Relaxed surfaces of Sc3Cu (Pnma)

Miller indices refer to the conventional cell with roughly a = 6.3 Å, b = 8.8 Å, c = 6.1 Å. A slab's termination, or an adsorbate's site, needn't be the most stable one. Unless it was free, the lattice is the bulk crystal's, which may come from another functional.

A (031) slab (16 Cu and 48 Sc atoms), relaxed in RPBE:
64
Lattice="6.357 0 0 0 20.5391 0 0 0 24.4266" pbc="T T F"
Cu 0.575 0.285 7.625
Cu 2.604 10.555 7.625
Sc 6.341 9.639 7.755
Sc 3.194 19.908 7.755
Sc 1.332 5.779 7.92
Sc 1.846 16.049 7.92
Sc 4.459 5.132 8.131
Sc 5.076 15.401 8.131
Sc 2.034 2.617 8.247
Sc 1.145 12.886 8.247
Sc 3.339 8.17 8.59
Sc 6.197 18.439 8.59
Sc 5.187 1.923 8.761
Sc 4.348 12.193 8.761
Cu 5.896 7.371 8.999
Cu 3.639 17.641 8.999
Cu 2.738 5.011 10.134
Cu 0.44 15.281 10.134
Sc 1.229 0.231 10.36
Sc 1.95 10.501 10.36
Sc 0.117 4.191 10.497
Sc 3.062 14.461 10.497
Sc 5.139 9.844 10.729
Sc 4.396 20.113 10.729
Sc 1.314 7.296 10.976
Sc 1.864 17.566 10.976
Sc 3.237 2.667 11.256
Sc 4.481 6.682 11.271
Sc 6.299 12.936 11.256
Sc 5.054 16.952 11.271
Cu 5.819 1.829 11.645
Cu 3.716 12.098 11.645
Cu 0.538 9.819 12.781
Cu 2.641 20.089 12.781
Sc 1.876 4.966 13.156
Sc 3.12 8.981 13.17
Sc 1.303 15.236 13.156
Sc 0.058 19.251 13.17
Sc 5.043 4.352 13.451
Sc 4.493 14.621 13.451
Sc 1.217 1.805 13.697
Sc 1.961 12.074 13.697
Sc 6.24 7.457 13.929
Sc 3.295 17.726 13.929
Sc 4.407 1.147 14.067
Sc 5.128 11.417 14.067
Cu 3.619 6.637 14.293
Cu 5.917 16.907 14.293
Cu 0.461 4.277 15.427
Cu 2.718 14.546 15.427
Sc 1.17 9.725 15.665
Sc 2.009 19.994 15.665
Sc 3.018 3.478 15.837
Sc 0.16 13.748 15.837
Sc 4.323 9.032 16.18
Sc 5.212 19.301 16.18
Sc 1.898 6.517 16.296
Sc 1.281 16.786 16.296
Sc 5.025 5.869 16.507
Sc 4.511 16.138 16.507
Sc 0.016 2.01 16.672
Sc 3.163 12.279 16.672
Cu 3.753 1.094 16.802
Cu 5.782 11.363 16.802

A (031) slab with H added as an adsorbate (16 Cu, 1 H and 48 Sc atoms), relaxed in RPBE with the first 32 atoms held:
65
Lattice="6.357 0 0 0 20.5391 0 0 0 24.4266" pbc="T T F"
Cu 0.575 0.285 6.375
Cu 2.604 10.555 6.375
Sc 6.341 9.639 6.505
Sc 3.194 19.908 6.505
Sc 1.332 5.779 6.67
Sc 1.846 16.049 6.67
Sc 4.459 5.132 6.881
Sc 5.076 15.401 6.881
Sc 2.034 2.617 6.997
Sc 1.145 12.886 6.997
Sc 3.339 8.17 7.34
Sc 6.197 18.439 7.34
Sc 5.187 1.923 7.511
Sc 4.348 12.193 7.511
Cu 5.896 7.371 7.749
Cu 3.639 17.641 7.749
Cu 2.738 5.011 8.884
Cu 0.44 15.281 8.884
Sc 1.229 0.231 9.11
Sc 1.95 10.501 9.11
Sc 0.117 4.191 9.247
Sc 3.062 14.461 9.247
Sc 5.139 9.844 9.479
Sc 4.396 20.113 9.479
Sc 1.314 7.296 9.726
Sc 1.864 17.566 9.726
Sc 3.237 2.667 10.006
Sc 4.481 6.682 10.021
Sc 6.299 12.936 10.006
Sc 5.054 16.952 10.021
Cu 5.819 1.829 10.395
Cu 3.716 12.098 10.395
Cu 0.537 9.826 11.534
Cu 2.641 20.112 11.522
Sc 1.887 4.973 11.903
Sc 3.117 8.981 11.925
Sc 1.274 15.245 11.899
Sc 0.079 19.25 11.946
Sc 5.053 4.354 12.201
Sc 4.442 14.611 12.214
Sc 1.23 1.817 12.438
Sc 1.957 12.086 12.448
Sc 6.246 7.467 12.681
Sc 3.272 17.759 12.683
Sc 4.43 1.149 12.817
Sc 5.124 11.42 12.816
Cu 3.636 6.635 13.043
Cu 5.863 16.893 12.999
Cu 0.481 4.291 14.172
Cu 2.658 14.602 14.184
Sc 1.162 9.74 14.418
Sc 2.072 20.044 14.428
Sc 3.036 3.47 14.585
Sc 0.13 13.771 14.583
Sc 4.32 9.046 14.929
Sc 1.91 6.525 15.039
Sc 1.167 16.868 15.043
Sc 5.293 19.293 14.98
Sc 5.038 5.874 15.256
Sc 4.465 16.208 15.25
Sc 0.057 2.026 15.42
Sc 3.164 12.332 15.407
Cu 3.831 1.101 15.584
Cu 5.766 11.387 15.552
H 5.82 17.575 16.099

A (031) slab with H added as an adsorbate (16 Cu, 1 H and 48 Sc atoms), relaxed in RPBE with the first 32 atoms held:
65
Lattice="6.357 0 0 0 20.5391 0 0 0 24.4266" pbc="T T F"
Cu 0.575 0.285 6.375
Cu 2.604 10.555 6.375
Sc 6.341 9.639 6.505
Sc 3.194 19.908 6.505
Sc 1.332 5.779 6.67
Sc 1.846 16.049 6.67
Sc 4.459 5.132 6.881
Sc 5.076 15.401 6.881
Sc 2.034 2.617 6.997
Sc 1.145 12.886 6.997
Sc 3.339 8.17 7.34
Sc 6.197 18.439 7.34
Sc 5.187 1.923 7.511
Sc 4.348 12.193 7.511
Cu 5.896 7.371 7.749
Cu 3.639 17.641 7.749
Cu 2.738 5.011 8.884
Cu 0.44 15.281 8.884
Sc 1.229 0.231 9.11
Sc 1.95 10.501 9.11
Sc 0.117 4.191 9.247
Sc 3.062 14.461 9.247
Sc 5.139 9.844 9.479
Sc 4.396 20.113 9.479
Sc 1.314 7.296 9.726
Sc 1.864 17.566 9.726
Sc 3.237 2.667 10.006
Sc 4.481 6.682 10.021
Sc 6.299 12.936 10.006
Sc 5.054 16.952 10.021
Cu 5.819 1.829 10.395
Cu 3.716 12.098 10.395
Cu 0.552 9.839 11.523
Cu 2.635 20.098 11.533
Sc 1.905 4.987 11.896
Sc 3.109 8.959 11.941
Sc 1.292 15.241 11.905
Sc 0.056 19.254 11.924
Sc 5.071 4.349 12.201
Sc 4.483 14.621 12.206
Sc 1.217 1.821 12.45
Sc 1.966 12.083 12.454
Sc 6.26 7.483 12.673
Sc 3.287 17.735 12.68
Sc 4.402 1.152 12.82
Sc 5.129 11.411 12.825
Cu 3.678 6.607 13.042
Cu 5.902 16.908 13.045
Cu 0.494 4.316 14.178
Cu 2.701 14.566 14.178
Sc 1.158 9.751 14.42
Sc 2 20.006 14.418
Sc 3.041 3.509 14.592
Sc 0.149 13.748 14.591
H 6.331 7.77 14.829
Sc 4.292 9.044 14.934
Sc 5.201 19.312 14.933
Sc 1.959 6.579 15.02
Sc 1.268 16.8 15.045
Sc 5.06 5.876 15.284
Sc 4.499 16.144 15.258
Sc 6.355 2.041 15.409
Sc 3.167 12.311 15.429
Cu 3.746 1.113 15.546
Cu 5.76 11.363 15.564

A (031) slab with S added as an adsorbate (16 Cu, 1 S and 48 Sc atoms), relaxed in RPBE with the first 32 atoms held:
65
Lattice="6.357 0 0 0 20.5391 0 0 0 24.4266" pbc="T T F"
Cu 0.575 0.285 6.375
Cu 2.604 10.555 6.375
Sc 6.341 9.639 6.505
Sc 3.194 19.908 6.505
Sc 1.332 5.779 6.67
Sc 1.846 16.049 6.67
Sc 4.459 5.132 6.881
Sc 5.076 15.401 6.881
Sc 2.034 2.617 6.997
Sc 1.145 12.886 6.997
Sc 3.339 8.17 7.34
Sc 6.197 18.439 7.34
Sc 5.187 1.923 7.511
Sc 4.348 12.193 7.511
Cu 5.896 7.371 7.749
Cu 3.639 17.641 7.749
Cu 2.738 5.011 8.884
Cu 0.44 15.281 8.884
Sc 1.229 0.231 9.11
Sc 1.95 10.501 9.11
Sc 0.117 4.191 9.247
Sc 3.062 14.461 9.247
Sc 5.139 9.844 9.479
Sc 4.396 20.113 9.479
Sc 1.314 7.296 9.726
Sc 1.864 17.566 9.726
Sc 3.237 2.667 10.006
Sc 4.481 6.682 10.021
Sc 6.299 12.936 10.006
Sc 5.054 16.952 10.021
Cu 5.819 1.829 10.395
Cu 3.716 12.098 10.395
Cu 0.554 9.854 11.526
Cu 2.641 20.081 11.524
Sc 1.897 4.975 11.906
Sc 1.275 15.258 11.878
Sc 0.061 19.23 11.932
Sc 3.083 8.975 11.964
Sc 5.049 4.348 12.19
Sc 4.461 14.613 12.201
Sc 1.214 1.801 12.424
Sc 1.965 12.103 12.441
Sc 6.281 7.537 12.735
Sc 3.289 17.733 12.691
Sc 4.427 1.134 12.782
Sc 5.133 11.409 12.827
Cu 3.686 6.618 13.042
Cu 5.883 16.883 13.065
Cu 0.5 4.194 14.129
Cu 2.671 14.671 14.157
Sc 2.022 20.059 14.406
Sc 1.152 9.875 14.543
Sc 3.023 3.325 14.588
Sc 0.155 13.798 14.55
Sc 5.214 19.304 14.924
Sc 1.981 6.395 15.012
Sc 4.249 9.112 14.963
Sc 1.266 16.865 15.061
Sc 5.059 5.706 15.266
Sc 4.495 16.164 15.291
Sc 6.343 2.007 15.436
Sc 3.154 12.418 15.408
Cu 5.699 11.509 15.58
Cu 3.796 1.028 15.705
S 6.356 7.852 15.657

A (031) slab with S added as an adsorbate (16 Cu, 1 S and 48 Sc atoms), relaxed in RPBE with the first 32 atoms held:
65
Lattice="6.357 0 0 0 20.5391 0 0 0 24.4266" pbc="T T F"
Cu 0.575 0.285 6.375
Cu 2.604 10.555 6.375
Sc 6.341 9.639 6.505
Sc 3.194 19.908 6.505
Sc 1.332 5.779 6.67
Sc 1.846 16.049 6.67
Sc 4.459 5.132 6.881
Sc 5.076 15.401 6.881
Sc 2.034 2.617 6.997
Sc 1.145 12.886 6.997
Sc 3.339 8.17 7.34
Sc 6.197 18.439 7.34
Sc 5.187 1.923 7.511
Sc 4.348 12.193 7.511
Cu 5.896 7.371 7.749
Cu 3.639 17.641 7.749
Cu 2.738 5.011 8.884
Cu 0.44 15.281 8.884
Sc 1.229 0.231 9.11
Sc 1.95 10.501 9.11
Sc 0.117 4.191 9.247
Sc 3.062 14.461 9.247
Sc 5.139 9.844 9.479
Sc 4.396 20.113 9.479
Sc 1.314 7.296 9.726
Sc 1.864 17.566 9.726
Sc 3.237 2.667 10.006
Sc 4.481 6.682 10.021
Sc 6.299 12.936 10.006
Sc 5.054 16.952 10.021
Cu 5.819 1.829 10.395
Cu 3.716 12.098 10.395
Cu 0.552 9.842 11.525
Cu 2.64 20.08 11.524
Sc 1.884 4.964 11.91
Sc 1.267 15.258 11.878
Sc 0.063 19.231 11.931
Sc 3.119 8.986 11.964
Sc 5.066 4.344 12.23
Sc 4.455 14.614 12.206
Sc 1.215 1.799 12.426
Sc 1.959 12.104 12.442
Sc 6.25 7.485 12.687
Sc 3.28 17.732 12.691
Sc 4.419 1.132 12.793
Sc 5.133 11.423 12.819
Cu 3.641 6.633 13.027
Cu 5.877 16.887 13.065
Cu 0.51 4.293 14.186
Cu 2.661 14.665 14.164
Sc 1.149 9.773 14.412
Sc 2.019 20.047 14.412
Sc 3.02 3.387 14.566
Sc 0.144 13.809 14.565
Sc 5.221 19.313 14.924
Sc 4.325 9.015 15.04
Sc 1.922 6.53 15.066
Sc 1.25 16.863 15.065
Sc 5.056 5.896 15.277
Sc 4.481 16.173 15.294
Sc 6.356 2.043 15.405
Sc 3.201 12.416 15.371
Cu 5.768 11.418 15.52
Cu 3.789 1.077 15.617
S 3.598 7.324 16.782
